Computed properties of YAgSTe (Pmm2)

This crystal was built from ScCuSTe (Pmm2; itself a randomly generated crystal) by replacing Cu by Ag, then replacing Sc by Y.

We optimised the atoms and lattice with plane-wave r2SCAN in VASP, keeping the symmetry. We then ran G0W0@PBE (VASP) on the result. For comparison we relaxed it with PBEsol (VASP).

Computing times, on virtual CPUs of a shared Intel Xeon server
Method | k-points | One run
r2SCAN (VASP) | 7×7×7 | not given
r2SCAN (GPAW) | 7×7×7 | 2.9 min on 2 CPUs
PBEsol (VASP) | 7×7×7 | not given
SCAN (GPAW) | 7×7×7 | 2.1 min on 4 CPUs
HSE06 (PySCF) | 4×4×4 | not given
G0W0@PBE (VASP) | 3×3×3 | not given
One run is the wall time to compute the 4-atom cell from scratch, at fixed geometry with those k-points, plus any analysis of its bands, orbitals and charges, which differs between methods.

The G0W0@PBE k-mesh misses a band edge, which was reached by a step of 0.35 eV along the r2SCAN bands. Spin-orbit coupling is left out of the properties listed below, though the crystal holds Te. The formation energy's elemental references include the S8 molecule.

Band gap (eV): r2SCAN gives 0.45, G0W0@PBE gives 0.89, PBEsol gives 0.23
Formation energy (eV/atom): r2SCAN gives −1.253, PBEsol gives −1.074
Volume per atom (Å³): r2SCAN gives 25.90, PBEsol gives 24.53
Bulk modulus (GPa): PBEsol gives 50
Harmonic-mean hole mass (m_e): r2SCAN gives 0.65
Shear modulus (GPa): PBEsol gives 30

In r2SCAN the gap is indirect; the valence edge is mainly S p, Te p and Ag d; the conduction edge is mainly Y d.

At 0 K, PBEsol finds no imaginary vibration at the zone centre.

{"space_group": "Pmm2 (No. 25)", "abc_angstrom": [4.426, 5.156, 4.54], "angles": [90, 90, 90], "sites": [["S", "1c", 0.5, 0, 0.2813], ["Y", "1d", 0.5, 0.5, 0.3873], ["Ag", "1a", 0, 0, 0.5734], ["Te", "1b", 0, 0.5, 0.8652]]}

Y has 2 S at 2.62 and 4 Te at 3.10 to 3.24 Å; Ag has 2 S at 2.58 and 2 Te at 2.90 Å.